Relaxed structures: P4/mbm V3B2(110) on R-3 Te4O9(0001)

6 cells of V3B2(110) on 2 of Te4O9(0001), with [001] along [11-20]; the film is strained by +3.2% and −0.1% in the plane and −0.5% along its normal. The learned potential PET-MAD placed the film on the substrate, for up to three pairs of terminations. DFT then relaxed up to 6 Å on each side of the interface, with the rest of the substrate held and the rest of the film rigid, and the same atoms of each slab alone.

The interface (72 B, 144 O, 64 Te and 108 V atoms), relaxed in r2SCAN+rVV10:
388
Lattice="9.2981 0 0 0 16.1047 0 0 0 44.8" pbc="T T F"
O 1.53 0.21 6.902
O 8.354 1.224 6.906
O 4.066 6.623 6.904
O 6.179 8.263 6.902
O 3.705 9.277 6.906
O 8.715 14.676 6.904
Te 3.478 0.423 7.179
Te 7.193 2.804 7.182
Te 3.279 4.831 7.179
Te 8.127 8.475 7.179
Te 2.544 10.857 7.182
Te 7.928 12.883 7.179
O 8.75 3.93 7.31
O 1.523 5.611 7.306
O 8.322 6.564 7.309
O 4.101 11.983 7.31
O 6.172 13.663 7.306
O 3.673 14.617 7.309
O 5.541 0.715 7.694
O 2.498 2.897 7.69
O 5.911 4.444 7.694
O 0.892 8.767 7.694
O 7.147 10.95 7.69
O 1.262 12.497 7.694
Te 0.001 0.003 8.025
Te 4.65 8.056 8.025
Te 0.001 5.372 8.516
Te 4.65 13.424 8.516
O 3.242 0.77 9.038
O 7.009 2.426 9.042
O 3.695 4.863 9.039
O 7.891 8.823 9.038
O 2.36 10.478 9.042
O 8.344 12.916 9.039
O 0.484 1.473 9.229
O 5.684 6.903 9.227
O 3.138 7.741 9.232
O 5.133 9.525 9.229
O 1.035 14.955 9.227
O 7.788 15.794 9.232
Te 6.106 0.572 9.511
Te 2.091 2.484 9.509
Te 5.755 5.006 9.512
Te 1.457 8.624 9.511
Te 6.74 10.536 9.509
Te 1.106 13.059 9.512
O 0.901 4.12 9.646
O 7.768 5.22 9.65
O 5.55 12.172 9.646
O 3.119 13.273 9.65
O 0.635 6.774 9.65
O 5.284 14.827 9.65
O 4.01 1.288 11.795
O 6.178 2.829 11.795
O 3.759 3.936 11.795
O 8.659 9.34 11.795
O 1.529 10.881 11.795
O 8.408 11.988 11.795
Te 8.174 3.078 11.961
Te 2.545 5.54 11.961
Te 7.877 7.487 11.961
Te 3.525 11.131 11.961
Te 7.194 13.592 11.961
Te 3.228 15.539 11.961
O 1.516 0.257 12.167
O 8.317 1.185 12.167
O 4.113 6.61 12.167
O 6.165 8.309 12.167
O 3.668 9.237 12.167
O 8.762 14.663 12.167
O 0.93 3.285 12.465
O 7.029 5.605 12.465
O 1.339 7.215 12.465
O 5.579 11.337 12.465
O 2.38 13.657 12.465
O 5.988 15.267 12.465
Te 4.649 2.684 12.912
Te 0 10.736 12.912
Te 0 0 13.348
Te 4.649 8.052 13.348
O 7.959 3.522 13.795
O 2.269 5.132 13.795
O 8.368 7.451 13.795
O 3.31 11.574 13.795
O 6.918 13.184 13.795
O 3.719 15.504 13.795
O 5.63 1.499 14.093
O 3.132 2.427 14.093
O 5.185 4.126 14.093
O 0.981 9.552 14.093
O 7.782 10.479 14.093
O 0.536 12.178 14.093
Te 1.421 3.25 14.299
Te 6.753 5.197 14.299
Te 1.124 7.658 14.299
Te 6.07 11.302 14.299
Te 2.104 13.249 14.299
Te 5.773 15.711 14.299
O 0.639 1.396 14.465
O 5.539 6.801 14.465
O 3.12 7.908 14.465
O 5.288 9.449 14.465
O 0.89 14.853 14.465
O 7.769 15.96 14.465
O 8.659 3.972 16.608
O 1.529 5.513 16.608
O 8.408 6.62 16.608
O 4.01 12.024 16.608
O 6.178 13.565 16.608
O 3.759 14.672 16.608
Te 2.545 0.172 16.774
Te 7.877 2.118 16.774
Te 3.525 5.762 16.774
Te 7.194 8.224 16.774
Te 3.228 10.171 16.774
Te 8.174 13.815 16.774
O 4.113 1.242 16.98
O 6.165 2.941 16.98
O 3.668 3.869 16.98
O 8.762 9.295 16.98
O 1.516 10.994 16.98
O 8.317 11.921 16.98
O 7.029 0.236 17.277
O 1.339 1.847 17.277
O 5.579 5.969 17.277
O 2.38 8.289 17.277
O 5.988 9.899 17.277
O 0.93 14.022 17.277
Te 0 5.368 17.724
Te 4.649 13.421 17.724
Te 4.649 2.684 18.161
Te 0 10.736 18.161
O 8.368 2.083 18.608
O 3.31 6.206 18.608
O 6.918 7.816 18.608
O 3.719 10.136 18.608
O 7.959 14.258 18.608
O 2.269 15.868 18.608
O 0.981 4.184 18.905
O 7.782 5.111 18.905
O 0.536 6.81 18.905
O 5.63 12.236 18.905
O 3.132 13.164 18.905
O 5.185 14.862 18.905
Te 1.124 2.29 19.111
Te 6.07 5.934 19.111
Te 2.104 7.881 19.111
Te 5.773 10.342 19.111
Te 1.421 13.986 19.111
Te 6.753 15.933 19.111
O 5.539 1.433 19.277
O 3.12 2.539 19.277
O 5.288 4.08 19.277
O 0.89 9.485 19.277
O 7.769 10.592 19.277
O 0.639 12.133 19.277
O 8.574 1.274 21.17
O 6.011 8.623 21.43
O 3.408 14.585 21.365
O 8.702 14.759 21.404
Te 3.473 0.392 21.484
O 6.004 13.119 21.505
O 1.547 0.287 21.567
Te 7.23 2.631 21.597
O 3.276 9.227 21.588
O 3.485 11.945 21.573
O 1.857 5.623 21.739
O 4.326 6.655 21.669
O 8.666 3.913 21.831
O 7.846 6.646 21.809
Te 1.921 10.912 21.814
Te 7.889 8.56 21.962
Te 3.484 4.876 22.105
Te 8.265 12.909 22.077
O 5.583 15.973 22.179
O 0.931 12.523 22.437
Te 4.481 13.365 22.463
Te 9.227 0.095 22.591
O 5.213 2.564 22.614
O 2.391 3.114 22.645
Te 4.523 8.308 22.635
O 0.664 8.191 22.823
Te 9.058 5.455 22.91
O 7.753 11.088 23.119
O 7.419 1.701 23.29
O 5.006 10.458 23.349
O 3.478 0.617 23.399
Te 5.502 1.014 23.687
O 2.03 10.456 23.721
O 7.348 8.664 23.792
O 8.066 13.743 23.764
O 7.609 4.946 24.034
O 3.788 5.261 24.108
O 0.598 1.654 24.228
Te 6.47 10.578 24.446
Te 2.09 2.693 24.452
Te 1.103 8.927 24.471
O 1.152 4.38 24.653
O 5.968 12.606 24.829
O 3.107 13.051 24.84
O 2.785 8.115 24.863
O 9.156 6.554 25.241
O 5.964 6.711 25.242
O 1.47 15.33 25.474
O 4.535 15.274 25.515
O 7.661 15.533 25.493
Te 6.064 3.404 25.732
V 4.49 5.64 25.735
Te 9.289 11.68 25.677
V 7.429 13.673 25.698
V 7.527 5.718 25.822
V 4.688 13.478 25.944
V 1.85 13.582 25.869
V 1.298 5.59 26.088
V 9.242 15.686 26.626
V 2.927 7.548 26.657
V 3.042 15.697 26.729
V 6.09 15.672 26.703
V 6.061 7.644 26.814
V 9.174 7.61 26.813
B 1.435 3.694 27.344
B 4.444 3.75 27.252
B 7.697 3.764 27.257
B 1.541 11.767 27.323
B 7.602 11.804 27.281
B 4.552 11.749 27.356
B 4.505 6.768 28.011
B 7.624 6.784 28.033
B 1.454 8.545 28.043
B 4.496 8.538 28.026
B 7.628 8.58 28.035
V 6.073 10.307 28.043
B 1.448 0.505 28.078
B 4.551 0.506 28.088
B 7.648 0.517 28.101
V 2.948 2.244 28.064
V 6.102 2.218 28.098
V 9.207 2.257 28.057
V 2.955 5.076 28.06
V 6.067 5.107 28.099
V 9.187 5.088 28.077
B 1.431 6.77 28.071
V 3.019 10.323 28.075
V 9.214 10.297 28.072
V 6.095 13.146 28.074
V 3.033 13.162 28.079
V 9.202 13.191 28.055
B 1.458 14.84 28.092
B 4.551 14.825 28.115
B 7.639 14.839 28.054
B 4.539 3.646 28.966
B 1.431 3.659 29.036
B 7.621 3.653 28.975
B 1.442 11.721 29.007
B 4.553 11.712 29.04
B 7.66 11.711 28.981
V 2.982 7.67 29.49
V 6.073 7.677 29.496
V 9.183 7.684 29.5
V 2.993 15.73 29.503
V 6.099 15.732 29.499
V 9.192 15.731 29.481
V 1.436 1.642 30.029
V 4.536 1.638 30.035
V 7.649 1.644 30.041
V 1.445 9.689 30.026
V 4.537 9.684 30.026
V 7.637 9.693 30.022
V 1.438 5.673 30.083
V 4.533 5.665 30.055
V 7.621 5.673 30.065
V 1.435 13.726 30.064
V 4.546 13.726 30.084
V 7.653 13.722 30.05
V 2.991 3.648 30.645
V 6.087 3.651 30.648
V 9.178 3.656 30.65
V 9.191 11.705 30.647
V 2.992 11.705 30.659
V 6.099 11.698 30.654
B 1.44 7.692 31.171
B 4.533 7.684 31.169
B 7.635 7.69 31.172
B 1.439 15.741 31.169
B 4.541 15.742 31.172
B 7.642 15.736 31.168
V 2.99 1.053 32.06
V 6.089 1.053 32.06
V 9.189 1.053 32.06
B 1.44 2.752 32.06
B 4.54 2.752 32.06
B 7.639 2.752 32.06
B 1.439 4.546 32.059
B 4.539 4.546 32.059
B 7.638 4.546 32.059
V 2.989 6.243 32.06
V 6.088 6.243 32.06
V 9.188 6.243 32.06
V 2.99 9.105 32.06
V 6.089 9.105 32.06
V 9.189 9.105 32.06
B 1.44 10.804 32.06
B 4.54 10.804 32.06
B 7.639 10.804 32.06
B 1.439 12.598 32.059
B 4.539 12.598 32.059
B 7.638 12.598 32.059
V 2.989 14.296 32.06
V 6.088 14.296 32.06
V 9.188 14.296 32.06
B 1.439 7.69 32.95
B 4.539 7.69 32.95
B 7.638 7.69 32.95
B 1.439 15.742 32.95
B 4.539 15.742 32.95
B 7.638 15.742 32.95
V 2.989 3.644 33.463
V 6.089 3.644 33.463
V 9.188 3.644 33.463
V 2.989 11.696 33.463
V 6.089 11.696 33.463
V 9.188 11.696 33.463
V 1.439 5.676 34.021
V 4.538 5.676 34.021
V 7.638 5.676 34.021
V 1.439 13.728 34.021
V 4.538 13.728 34.021
V 7.638 13.728 34.021
V 1.439 1.638 34.101
V 4.539 1.638 34.101
V 7.638 1.638 34.101
V 1.439 9.69 34.101
V 4.539 9.69 34.101
V 7.638 9.69 34.101
V 2.989 7.683 34.626
V 6.088 7.683 34.626
V 9.188 7.683 34.626
V 2.989 15.735 34.626
V 6.088 15.735 34.626
V 9.188 15.735 34.626
B 1.438 3.637 35.122
B 4.537 3.637 35.122
B 7.637 3.637 35.122
B 1.438 11.689 35.122
B 4.537 11.689 35.122
B 7.637 11.689 35.122
V 2.99 5.109 36.008
V 6.089 5.109 36.008
V 9.188 5.109 36.008
B 1.44 6.772 36.033
B 4.539 6.772 36.033
B 7.639 6.772 36.033
V 2.99 13.161 36.008
V 6.089 13.161 36.008
V 9.188 13.161 36.008
B 1.44 14.824 36.033
B 4.539 14.824 36.033
B 7.639 14.824 36.033
B 1.44 0.513 36.099
B 4.54 0.513 36.099
B 7.639 0.513 36.099
V 2.987 2.3 36.114
V 6.087 2.3 36.114
V 9.186 2.3 36.114
B 1.44 8.565 36.099
B 4.54 8.565 36.099
B 7.639 8.565 36.099
V 2.987 10.353 36.114
V 6.087 10.353 36.114
V 9.186 10.353 36.114
B 1.438 3.732 36.828
B 4.537 3.732 36.828
B 7.636 3.732 36.828
B 1.438 11.785 36.828
B 4.537 11.785 36.828
B 7.636 11.785 36.828
V 2.99 7.527 37.331
V 6.089 7.527 37.331
V 9.189 7.527 37.331
V 2.99 15.58 37.331
V 6.089 15.58 37.331
V 9.189 15.58 37.331
V 1.442 5.599 37.932
V 4.542 5.599 37.932
V 7.641 5.599 37.932
V 1.442 13.651 37.932
V 4.542 13.651 37.932
V 7.641 13.651 37.932

The strained slab of P4/mbm V3B2(110) alone (72 B and 108 V atoms), relaxed in r2SCAN+rVV10:
180
Lattice="9.2981 0 0 0 16.1047 0 0 0 25.6" pbc="T T F"
V 1.42 5.78 6.873
V 4.52 5.78 6.873
V 7.619 5.78 6.873
V 1.42 13.833 6.873
V 4.52 13.833 6.873
V 7.619 13.833 6.873
V 2.971 7.569 7.468
V 6.07 7.569 7.468
V 9.169 7.569 7.468
V 2.971 15.621 7.468
V 6.07 15.621 7.468
V 9.169 15.621 7.468
B 1.421 3.785 8.075
B 4.52 3.785 8.075
B 7.62 3.785 8.075
B 1.421 11.838 8.075
B 4.52 11.838 8.075
B 7.62 11.838 8.075
B 1.421 0.556 8.746
B 4.52 0.556 8.746
B 7.62 0.556 8.746
B 1.421 8.608 8.746
B 4.52 8.608 8.746
B 7.62 8.608 8.746
V 2.97 2.348 8.779
V 6.07 2.348 8.779
V 9.169 2.348 8.779
V 2.97 5.136 8.831
V 6.07 5.136 8.831
V 9.169 5.136 8.831
B 1.421 6.824 8.819
B 4.52 6.824 8.819
B 7.62 6.824 8.819
V 2.97 10.401 8.779
V 6.07 10.401 8.779
V 9.169 10.401 8.779
V 2.97 13.188 8.831
V 6.07 13.188 8.831
V 9.169 13.188 8.831
B 1.421 14.877 8.819
B 4.52 14.877 8.819
B 7.62 14.877 8.819
B 1.421 3.693 9.774
B 4.52 3.693 9.774
B 7.619 3.693 9.774
B 1.421 11.745 9.774
B 4.52 11.745 9.774
B 7.619 11.745 9.774
V 2.97 7.725 10.225
V 6.07 7.725 10.225
V 9.169 7.725 10.225
V 2.97 15.777 10.225
V 6.07 15.777 10.225
V 9.169 15.777 10.225
V 1.421 1.675 10.759
V 4.52 1.675 10.759
V 7.62 1.675 10.759
V 1.421 5.714 10.819
V 4.52 5.714 10.819
V 7.619 5.714 10.819
V 1.421 9.727 10.759
V 4.52 9.727 10.759
V 7.62 9.727 10.759
V 1.421 13.767 10.819
V 4.52 13.767 10.819
V 7.619 13.767 10.819
V 2.97 3.683 11.403
V 6.07 3.683 11.403
V 9.169 3.683 11.403
V 2.97 11.735 11.403
V 6.07 11.735 11.403
V 9.169 11.735 11.403
B 1.421 7.73 11.913
B 4.52 7.73 11.913
B 7.62 7.73 11.913
B 1.421 15.782 11.913
B 4.52 15.782 11.913
B 7.62 15.782 11.913
V 2.971 1.089 12.803
V 6.07 1.089 12.803
V 9.17 1.089 12.803
B 1.421 2.787 12.803
B 4.521 2.787 12.803
B 7.62 2.787 12.803
B 1.42 4.582 12.802
B 4.52 4.582 12.802
B 7.619 4.582 12.802
V 2.97 6.279 12.803
V 6.069 6.279 12.803
V 9.169 6.279 12.803
V 2.971 9.141 12.803
V 6.07 9.141 12.803
V 9.17 9.141 12.803
B 1.421 10.84 12.803
B 4.521 10.84 12.803
B 7.62 10.84 12.803
B 1.42 12.634 12.802
B 4.52 12.634 12.802
B 7.619 12.634 12.802
V 2.97 14.331 12.803
V 6.069 14.331 12.803
V 9.169 14.331 12.803
B 1.42 7.726 13.693
B 4.52 7.726 13.693
B 7.619 7.726 13.693
B 1.42 15.778 13.693
B 4.52 15.778 13.693
B 7.619 15.778 13.693
V 2.97 3.679 14.206
V 6.07 3.679 14.206
V 9.169 3.679 14.206
V 2.97 11.732 14.206
V 6.07 11.732 14.206
V 9.169 11.732 14.206
V 1.42 1.673 14.844
V 4.52 1.673 14.844
V 7.619 1.673 14.844
V 1.42 5.711 14.764
V 4.52 5.711 14.764
V 7.619 5.711 14.764
V 1.42 9.726 14.844
V 4.52 9.726 14.844
V 7.619 9.726 14.844
V 1.42 13.764 14.764
V 4.52 13.764 14.764
V 7.619 13.764 14.764
V 2.97 7.718 15.369
V 6.069 7.718 15.369
V 9.169 7.718 15.369
V 2.97 15.771 15.369
V 6.069 15.771 15.369
V 9.169 15.771 15.369
B 1.419 3.673 15.865
B 4.519 3.673 15.865
B 7.618 3.673 15.865
B 1.419 11.725 15.865
B 4.519 11.725 15.865
B 7.618 11.725 15.865
B 1.421 0.549 16.842
B 4.521 0.549 16.842
B 7.62 0.549 16.842
V 2.971 5.144 16.751
V 6.07 5.144 16.751
V 9.169 5.144 16.751
B 1.421 6.807 16.776
B 4.52 6.807 16.776
B 7.62 6.807 16.776
B 1.421 8.601 16.842
B 4.521 8.601 16.842
B 7.62 8.601 16.842
V 2.971 13.197 16.751
V 6.07 13.197 16.751
V 9.169 13.197 16.751
B 1.421 14.86 16.776
B 4.52 14.86 16.776
B 7.62 14.86 16.776
V 2.969 2.336 16.858
V 6.068 2.336 16.858
V 9.167 2.336 16.858
V 2.969 10.389 16.858
V 6.068 10.389 16.858
V 9.167 10.389 16.858
B 1.419 3.768 17.571
B 4.518 3.768 17.571
B 7.617 3.768 17.571
B 1.419 11.821 17.571
B 4.518 11.821 17.571
B 7.617 11.821 17.571
V 2.971 7.563 18.075
V 6.07 7.563 18.075
V 9.17 7.563 18.075
V 2.971 15.616 18.075
V 6.07 15.616 18.075
V 9.17 15.616 18.075
V 1.424 5.635 18.675
V 4.523 5.635 18.675
V 7.622 5.635 18.675
V 1.424 13.687 18.675
V 4.523 13.687 18.675
V 7.622 13.687 18.675
